Relaxed surfaces of ThCaMn4Ge4 (Cmmm)

Miller indices refer to the conventional cell with roughly a = 11.0 Å, b = 5.9 Å, c = 5.9 Å. A slab's termination, or an adsorbate's site, needn't be the most stable one. Unless it was free, the lattice is the bulk crystal's, which may come from another functional.

A (100) slab (4 Ca, 16 Ge, 16 Mn and 4 Th atoms, net moment 0.5 μB), relaxed in r2SCAN:
40
Lattice="8.2703 0 0 -0.0009 8.2703 0 0 0 26.6826" pbc="T T F"
Ca 2.067 6.203 8.126
Th 2.067 2.068 8.193
Ge 0.059 0.023 9.036
Ge 4.068 0.023 9.02
Ge 0.067 4.113 9.02
Ge 4.076 4.112 9.036
Mn 6.195 0.006 10.424
Mn 6.209 4.129 10.424
Mn 0.008 6.202 10.538
Mn 4.126 6.204 10.538
Mn 2.068 0.002 10.644
Mn 0.014 2.07 10.577
Mn 4.12 2.065 10.577
Mn 2.067 4.133 10.644
Ge 6.202 2.068 12.01
Ge 6.202 6.203 11.991
Ge 2.067 2.068 12.129
Ge 2.067 6.203 12.1
Th 0 0 13.341
Ca 4.135 0 13.341
Ca 0 4.135 13.341
Th 4.135 4.135 13.341
Ge 6.202 2.068 14.583
Ge 6.202 6.203 14.553
Ge 2.067 2.068 14.692
Ge 2.067 6.203 14.673
Mn 6.202 4.138 16.039
Mn 6.202 8.268 16.039
Mn 4.143 2.066 16.145
Mn 8.262 2.069 16.145
Mn 4.149 6.205 16.106
Mn 8.255 6.2 16.106
Mn 2.06 4.141 16.259
Mn 2.074 8.264 16.259
Ge 4.193 4.158 17.647
Ge 8.211 8.247 17.647
Ge 8.203 4.158 17.663
Ge 4.202 8.248 17.663
Th 6.202 6.203 18.49
Ca 6.202 2.068 18.557

A (100) slab (2 Ca, 8 Ge, 8 Mn and 2 Th atoms), relaxed in r2SCAN with the first 10 atoms held:
20
Lattice="5.8483 0 0 0 5.8476 0 0 0 25.3712" pbc="T T F"
Mn 1.454 1.462 10.576
Mn 4.394 1.462 10.576
Mn 1.454 4.386 10.576
Mn 4.394 4.386 10.576
Ge 2.924 0 12.026
Ge 0 2.924 12.03
Th 0 0 13.341
Ca 2.924 2.924 13.341
Ge 2.924 0 14.657
Ge 0 2.924 14.653
Ca 2.924 0 8.123
Th 0 2.924 8.229
Ge 0 0 8.979
Ge 2.924 2.924 8.99
Mn 1.451 1.454 16.087
Mn 4.397 1.454 16.087
Mn 1.451 4.393 16.087
Mn 4.397 4.393 16.087
Ge 0 0 17.418
Ge 2.924 2.924 17.371

A (311) slab (8 Ca, 32 Ge, 32 Mn and 8 Th atoms), relaxed in r2SCAN:
80
Lattice="8.2703 0 0 4.1365 16.6215 0 0 0 25.26" pbc="T T F"
Ge 4.107 4.375 8.046
Ge 8.297 4.388 8.016
Mn 4.128 6.887 8.005
Mn 8.276 6.896 7.968
Ge 6.176 12.686 8.046
Ge 10.365 12.699 8.016
Mn 6.197 15.198 8.005
Mn 10.344 15.207 7.968
Ca 6.2 2.194 8.548
Ca 8.268 10.505 8.548
Th 2.073 2.218 8.666
Ge 6.203 8.111 8.74
Th 4.141 10.529 8.666
Ge 8.271 16.422 8.74
Ge 2.067 8.117 8.773
Ge 4.135 16.428 8.773
Mn 2.063 5.5 9.133
Mn 6.206 5.48 9.095
Mn 4.132 13.811 9.133
Mn 8.274 13.791 9.095
Mn 8.273 4.012 10.549
Mn 10.341 12.323 10.549
Mn 4.13 3.982 10.572
Mn 6.198 12.293 10.572
Ge 4.137 1.434 10.838
Ge 6.205 9.745 10.838
Ge 8.27 1.462 10.852
Ge 10.338 9.773 10.852
Ca 4.138 7.361 11.271
Th 8.268 7.359 11.253
Ca 6.206 15.672 11.271
Th 10.336 15.67 11.253
Ge 6.195 4.967 11.64
Ge 8.263 13.277 11.64
Ge 2.073 4.961 11.656
Ge 4.141 13.272 11.656
Mn 6.188 2.441 11.947
Mn 8.257 10.752 11.947
Mn 2.084 2.447 11.953
Mn 4.152 10.757 11.953
Mn 4.148 0.887 13.313
Mn 8.253 0.882 13.307
Mn 6.217 9.198 13.313
Mn 10.321 9.193 13.307
Ge 2.062 6.679 13.604
Ge 6.21 6.673 13.62
Ge 4.13 14.989 13.604
Ge 8.278 14.984 13.62
Th 4.137 4.281 14.007
Ca 8.267 4.279 13.989
Th 6.205 12.591 14.007
Ca 10.336 12.589 13.989
Ge 2.067 1.867 14.408
Ge 6.2 1.895 14.422
Ge 4.135 10.177 14.408
Ge 8.268 10.206 14.422
Mn 4.132 7.627 14.711
Mn 8.275 7.657 14.688
Mn 6.2 15.938 14.711
Mn 10.344 15.968 14.688
Mn 2.071 6.139 16.127
Mn 4.14 14.45 16.127
Mn 6.199 6.159 16.165
Mn 8.267 14.47 16.165
Ge 2.068 3.523 16.487
Ge 6.202 3.529 16.52
Ge 4.136 11.833 16.487
Ge 8.27 11.839 16.52
Th 8.264 1.11 16.594
Th 10.332 9.421 16.594
Ca 4.137 1.134 16.712
Ca 6.205 9.445 16.712
Ge 4.108 7.251 17.244
Ge 8.298 7.264 17.214
Ge 6.176 15.562 17.244
Ge 10.366 15.575 17.214
Mn 4.129 4.743 17.292
Mn 8.277 4.752 17.255
Mn 6.197 13.054 17.292
Mn 10.345 13.063 17.255
